Relaxed structures from a DFT study of CH2CHCHC adsorbed on Ir(111)

They can include metastable forms and reference structures, such as a clean host or a free molecule. Learned potentials proposed many of the starting structures, and made any amorphous part.

A slab (C4H4Ir96), relaxed in rev-vdW-DF2 with the first 64 atoms held:
104
Lattice="10.9144 0 0 -5.4572 9.4522 0 0 0 27.5" pbc="T T F"
Ir 1.364 0.788 6
Ir 4.093 0.788 6
Ir 6.822 0.788 6
Ir 9.55 0.788 6
Ir 0 3.151 6
Ir 2.729 3.151 6
Ir 5.457 3.151 6
Ir 8.186 3.151 6
Ir -1.364 5.514 6
Ir 1.364 5.514 6
Ir 4.093 5.514 6
Ir 6.822 5.514 6
Ir -2.729 7.877 6
Ir 0 7.877 6
Ir 2.729 7.877 6
Ir 5.457 7.877 6
Ir 0 0 8.228
Ir 2.729 0 8.228
Ir 5.457 0 8.228
Ir 8.186 0 8.228
Ir -1.364 2.363 8.228
Ir 1.364 2.363 8.228
Ir 4.093 2.363 8.228
Ir 6.822 2.363 8.228
Ir -2.729 4.726 8.228
Ir 0 4.726 8.228
Ir 2.729 4.726 8.228
Ir 5.457 4.726 8.228
Ir -4.093 7.089 8.228
Ir -1.364 7.089 8.228
Ir 1.364 7.089 8.228
Ir 4.093 7.089 8.228
Ir 0 1.575 10.456
Ir 2.729 1.575 10.456
Ir 5.457 1.575 10.456
Ir 8.186 1.575 10.456
Ir -1.364 3.938 10.456
Ir 1.364 3.938 10.456
Ir 4.093 3.938 10.456
Ir 6.822 3.938 10.456
Ir -2.729 6.301 10.456
Ir 0 6.301 10.456
Ir 2.729 6.301 10.456
Ir 5.457 6.301 10.456
Ir -4.093 8.665 10.456
Ir -1.364 8.665 10.456
Ir 1.364 8.665 10.456
Ir 4.093 8.665 10.456
Ir 1.364 0.788 12.684
Ir 4.093 0.788 12.684
Ir 6.822 0.788 12.684
Ir 9.55 0.788 12.684
Ir 0 3.151 12.684
Ir 2.729 3.151 12.684
Ir 5.457 3.151 12.684
Ir 8.186 3.151 12.684
Ir -1.364 5.514 12.684
Ir 1.364 5.514 12.684
Ir 4.093 5.514 12.684
Ir 6.822 5.514 12.684
Ir -2.729 7.877 12.684
Ir 0 7.877 12.684
Ir 2.729 7.877 12.684
Ir 5.457 7.877 12.684
Ir 0.004 0.007 14.879
Ir 5.459 0.003 14.903
Ir 8.203 0.002 14.905
Ir 1.369 2.341 14.919
Ir 4.063 2.336 14.945
Ir 6.817 2.358 14.901
Ir 9.542 2.356 14.884
Ir 0.005 4.718 14.893
Ir 2.732 4.721 14.897
Ir 5.452 4.723 14.893
Ir 8.183 4.724 14.896
Ir -4.086 7.097 14.908
Ir -1.357 7.089 14.895
Ir 1.38 7.092 14.892
Ir 4.109 7.108 14.918
Ir -2.727 9.451 14.909
Ir 5.481 1.566 17.089
Ir 8.152 1.598 17.073
Ir -0.019 1.653 17.12
Ir -1.351 3.94 17.078
Ir 4.105 3.949 17.075
Ir 6.83 3.938 17.08
Ir 1.371 3.963 17.068
Ir -2.697 6.273 17.074
Ir 0.022 6.295 17.076
Ir 2.752 6.309 17.084
Ir 5.478 6.257 17.079
Ir -4.021 8.604 17.099
Ir -1.296 8.635 17.07
Ir 1.401 8.653 17.088
Ir 4.089 8.652 17.22
Ir 2.771 1.588 17.348
C 0.041 0.104 18.362
C -4.301 9.17 19.183
C 2.336 0.594 19.359
C 2.365 2.015 19.441
H 1.43 2.563 19.582
H 3.216 0.055 19.727
H -4.38 8.304 19.848
H 3.243 2.477 19.9

A slab (C4H4Ir96), relaxed in rev-vdW-DF2 with the first 64 atoms held:
104
Lattice="10.9144 0 0 -5.4572 9.4522 0 0 0 27.5" pbc="T T F"
Ir 1.364 0.788 6
Ir 4.093 0.788 6
Ir 6.822 0.788 6
Ir 9.55 0.788 6
Ir 0 3.151 6
Ir 2.729 3.151 6
Ir 5.457 3.151 6
Ir 8.186 3.151 6
Ir -1.364 5.514 6
Ir 1.364 5.514 6
Ir 4.093 5.514 6
Ir 6.822 5.514 6
Ir -2.729 7.877 6
Ir 0 7.877 6
Ir 2.729 7.877 6
Ir 5.457 7.877 6
Ir 0 0 8.228
Ir 2.729 0 8.228
Ir 5.457 0 8.228
Ir 8.186 0 8.228
Ir -1.364 2.363 8.228
Ir 1.364 2.363 8.228
Ir 4.093 2.363 8.228
Ir 6.822 2.363 8.228
Ir -2.729 4.726 8.228
Ir 0 4.726 8.228
Ir 2.729 4.726 8.228
Ir 5.457 4.726 8.228
Ir -4.093 7.089 8.228
Ir -1.364 7.089 8.228
Ir 1.364 7.089 8.228
Ir 4.093 7.089 8.228
Ir 0 1.575 10.456
Ir 2.729 1.575 10.456
Ir 5.457 1.575 10.456
Ir 8.186 1.575 10.456
Ir -1.364 3.938 10.456
Ir 1.364 3.938 10.456
Ir 4.093 3.938 10.456
Ir 6.822 3.938 10.456
Ir -2.729 6.301 10.456
Ir 0 6.301 10.456
Ir 2.729 6.301 10.456
Ir 5.457 6.301 10.456
Ir -4.093 8.665 10.456
Ir -1.364 8.665 10.456
Ir 1.364 8.665 10.456
Ir 4.093 8.665 10.456
Ir 1.364 0.788 12.684
Ir 4.093 0.788 12.684
Ir 6.822 0.788 12.684
Ir 9.55 0.788 12.684
Ir 0 3.151 12.684
Ir 2.729 3.151 12.684
Ir 5.457 3.151 12.684
Ir 8.186 3.151 12.684
Ir -1.364 5.514 12.684
Ir 1.364 5.514 12.684
Ir 4.093 5.514 12.684
Ir 6.822 5.514 12.684
Ir -2.729 7.877 12.684
Ir 0 7.877 12.684
Ir 2.729 7.877 12.684
Ir 5.457 7.877 12.684
Ir 1.362 2.36 14.896
Ir 4.096 2.355 14.895
Ir 6.827 2.361 14.902
Ir 9.543 2.367 14.9
Ir -0.005 4.724 14.876
Ir 2.73 4.724 14.897
Ir 5.471 4.731 14.892
Ir -2.72 4.753 14.93
Ir -4.066 7.082 14.92
Ir -1.355 7.081 14.91
Ir 1.367 7.086 14.9
Ir 4.099 7.091 14.906
Ir -2.723 9.441 14.902
Ir 0.005 9.44 14.91
Ir 2.716 9.44 14.901
Ir 5.459 9.444 14.903
Ir -0.001 1.575 17.078
Ir 2.723 1.595 17.072
Ir 5.464 1.619 17.084
Ir 8.182 1.555 17.079
Ir -1.338 3.919 17.063
Ir 1.366 3.933 17.076
Ir 4.108 3.929 17.077
Ir 6.825 3.929 17.075
Ir 0.08 6.248 17.136
Ir 2.799 6.265 17.084
Ir 5.468 6.293 17.084
Ir -4.125 8.686 17.063
Ir -1.408 8.731 17.126
Ir 4.077 8.667 17.085
Ir 1.391 8.659 17.241
Ir -2.724 6.29 17.318
C 0.007 7.763 18.413
C -1.126 8.155 19.2
C -2.346 5.858 19.422
C -2.312 7.279 19.355
H -1.414 5.309 19.571
H -3.196 7.817 19.716
H 7.685 5.394 19.867
H -1.062 9.019 19.87

A slab (C4H4Ir96), relaxed in rev-vdW-DF2 with the first 64 atoms held:
104
Lattice="10.9144 0 0 -5.4572 9.4522 0 0 0 27.5" pbc="T T F"
Ir 1.364 0.788 6
Ir 4.093 0.788 6
Ir 6.822 0.788 6
Ir 9.55 0.788 6
Ir 0 3.151 6
Ir 2.729 3.151 6
Ir 5.457 3.151 6
Ir 8.186 3.151 6
Ir -1.364 5.514 6
Ir 1.364 5.514 6
Ir 4.093 5.514 6
Ir 6.822 5.514 6
Ir -2.729 7.877 6
Ir 0 7.877 6
Ir 2.729 7.877 6
Ir 5.457 7.877 6
Ir 0 0 8.228
Ir 2.729 0 8.228
Ir 5.457 0 8.228
Ir 8.186 0 8.228
Ir -1.364 2.363 8.228
Ir 1.364 2.363 8.228
Ir 4.093 2.363 8.228
Ir 6.822 2.363 8.228
Ir -2.729 4.726 8.228
Ir 0 4.726 8.228
Ir 2.729 4.726 8.228
Ir 5.457 4.726 8.228
Ir -4.093 7.089 8.228
Ir -1.364 7.089 8.228
Ir 1.364 7.089 8.228
Ir 4.093 7.089 8.228
Ir 0 1.575 10.456
Ir 2.729 1.575 10.456
Ir 5.457 1.575 10.456
Ir 8.186 1.575 10.456
Ir -1.364 3.938 10.456
Ir 1.364 3.938 10.456
Ir 4.093 3.938 10.456
Ir 6.822 3.938 10.456
Ir -2.729 6.301 10.456
Ir 0 6.301 10.456
Ir 2.729 6.301 10.456
Ir 5.457 6.301 10.456
Ir -4.093 8.665 10.456
Ir -1.364 8.665 10.456
Ir 1.364 8.665 10.456
Ir 4.093 8.665 10.456
Ir 1.364 0.788 12.684
Ir 4.093 0.788 12.684
Ir 6.822 0.788 12.684
Ir 9.55 0.788 12.684
Ir 0 3.151 12.684
Ir 2.729 3.151 12.684
Ir 5.457 3.151 12.684
Ir 8.186 3.151 12.684
Ir -1.364 5.514 12.684
Ir 1.364 5.514 12.684
Ir 4.093 5.514 12.684
Ir 6.822 5.514 12.684
Ir -2.729 7.877 12.684
Ir 0 7.877 12.684
Ir 2.729 7.877 12.684
Ir 5.457 7.877 12.684
Ir -1.348 2.375 14.908
Ir 1.363 2.361 14.882
Ir 4.095 2.366 14.892
Ir 6.833 2.368 14.892
Ir -2.71 4.728 14.905
Ir 0.009 4.726 14.882
Ir 2.726 4.74 14.914
Ir 5.453 4.729 14.903
Ir -1.351 7.079 14.916
Ir 1.372 7.075 14.92
Ir 4.071 7.069 14.93
Ir 6.823 7.08 14.902
Ir -2.725 9.447 14.899
Ir 0.005 9.448 14.892
Ir 2.731 9.447 14.896
Ir 5.455 9.446 14.895
Ir 0.017 1.524 17.075
Ir 2.748 1.558 17.081
Ir 5.473 1.58 17.076
Ir 8.202 1.585 17.081
Ir 1.45 3.857 17.102
Ir 4.128 3.92 17.081
Ir 6.841 3.93 17.086
Ir -2.753 6.318 17.079
Ir 5.477 6.289 17.086
Ir 0.008 6.363 17.148
Ir -4.079 8.658 17.08
Ir -1.356 8.677 17.077
Ir 1.363 8.71 17.062
Ir 4.116 8.679 17.066
Ir -1.393 3.916 17.201
Ir 2.767 6.331 17.361
C 0.081 4.63 18.338
C 0.494 5.703 19.193
C 1.981 5.797 19.35
C 2.691 7.021 19.445
H 2.138 7.96 19.547
H 2.474 4.885 19.701
H 3.687 7.024 19.892
H -0.166 6.14 19.952

A slab (C4H4Ir96), relaxed in rev-vdW-DF2 with the first 64 atoms held:
104
Lattice="10.9144 0 0 -5.4572 9.4522 0 0 0 27.5" pbc="T T F"
Ir 1.364 0.788 6
Ir 4.093 0.788 6
Ir 6.822 0.788 6
Ir 9.55 0.788 6
Ir 0 3.151 6
Ir 2.729 3.151 6
Ir 5.457 3.151 6
Ir 8.186 3.151 6
Ir -1.364 5.514 6
Ir 1.364 5.514 6
Ir 4.093 5.514 6
Ir 6.822 5.514 6
Ir -2.729 7.877 6
Ir 0 7.877 6
Ir 2.729 7.877 6
Ir 5.457 7.877 6
Ir 0 0 8.228
Ir 2.729 0 8.228
Ir 5.457 0 8.228
Ir 8.186 0 8.228
Ir -1.364 2.363 8.228
Ir 1.364 2.363 8.228
Ir 4.093 2.363 8.228
Ir 6.822 2.363 8.228
Ir -2.729 4.726 8.228
Ir 0 4.726 8.228
Ir 2.729 4.726 8.228
Ir 5.457 4.726 8.228
Ir -4.093 7.089 8.228
Ir -1.364 7.089 8.228
Ir 1.364 7.089 8.228
Ir 4.093 7.089 8.228
Ir 0 1.575 10.456
Ir 2.729 1.575 10.456
Ir 5.457 1.575 10.456
Ir 8.186 1.575 10.456
Ir -1.364 3.938 10.456
Ir 1.364 3.938 10.456
Ir 4.093 3.938 10.456
Ir 6.822 3.938 10.456
Ir -2.729 6.301 10.456
Ir 0 6.301 10.456
Ir 2.729 6.301 10.456
Ir 5.457 6.301 10.456
Ir -4.093 8.665 10.456
Ir -1.364 8.665 10.456
Ir 1.364 8.665 10.456
Ir 4.093 8.665 10.456
Ir 1.364 0.788 12.684
Ir 4.093 0.788 12.684
Ir 6.822 0.788 12.684
Ir 9.55 0.788 12.684
Ir 0 3.151 12.684
Ir 2.729 3.151 12.684
Ir 5.457 3.151 12.684
Ir 8.186 3.151 12.684
Ir -1.364 5.514 12.684
Ir 1.364 5.514 12.684
Ir 4.093 5.514 12.684
Ir 6.822 5.514 12.684
Ir -2.729 7.877 12.684
Ir 0 7.877 12.684
Ir 2.729 7.877 12.684
Ir 5.457 7.877 12.684
Ir 5.475 0.004 14.921
Ir 8.192 -0.001 14.925
Ir 1.363 2.349 14.894
Ir 6.825 2.346 14.902
Ir 4.094 2.357 14.885
Ir 9.552 2.351 14.887
Ir 0.006 4.72 14.895
Ir 2.731 4.727 14.898
Ir 5.459 4.723 14.9
Ir 8.189 4.716 14.899
Ir -1.351 7.088 14.898
Ir 1.373 7.111 14.935
Ir 4.09 7.101 14.91
Ir 6.819 7.087 14.887
Ir -2.723 9.448 14.902
Ir 5.445 9.442 14.91
Ir 0 1.572 17.067
Ir 2.746 1.56 17.074
Ir -1.355 3.912 17.075
Ir 1.369 3.911 17.078
Ir 4.104 3.909 17.073
Ir 6.827 3.984 17.077
Ir 2.743 6.229 17.067
Ir -2.713 6.289 17.081
Ir -0.008 6.261 17.076
Ir 5.479 6.282 17.075
Ir -4.072 8.65 17.073
Ir -1.399 8.629 17.076
Ir 5.426 1.613 17.19
Ir 8.213 1.614 17.18
Ir 4.149 8.641 17.189
Ir 1.379 8.537 17.292
C 6.818 0.939 18.427
C 3.777 8.658 19.28
C 1.268 9.285 19.333
C 2.341 8.336 19.394
H 9.481 0.21 19.646
H 4.409 7.894 19.748
H 2.084 7.372 19.848
H 0.335 9.099 19.872
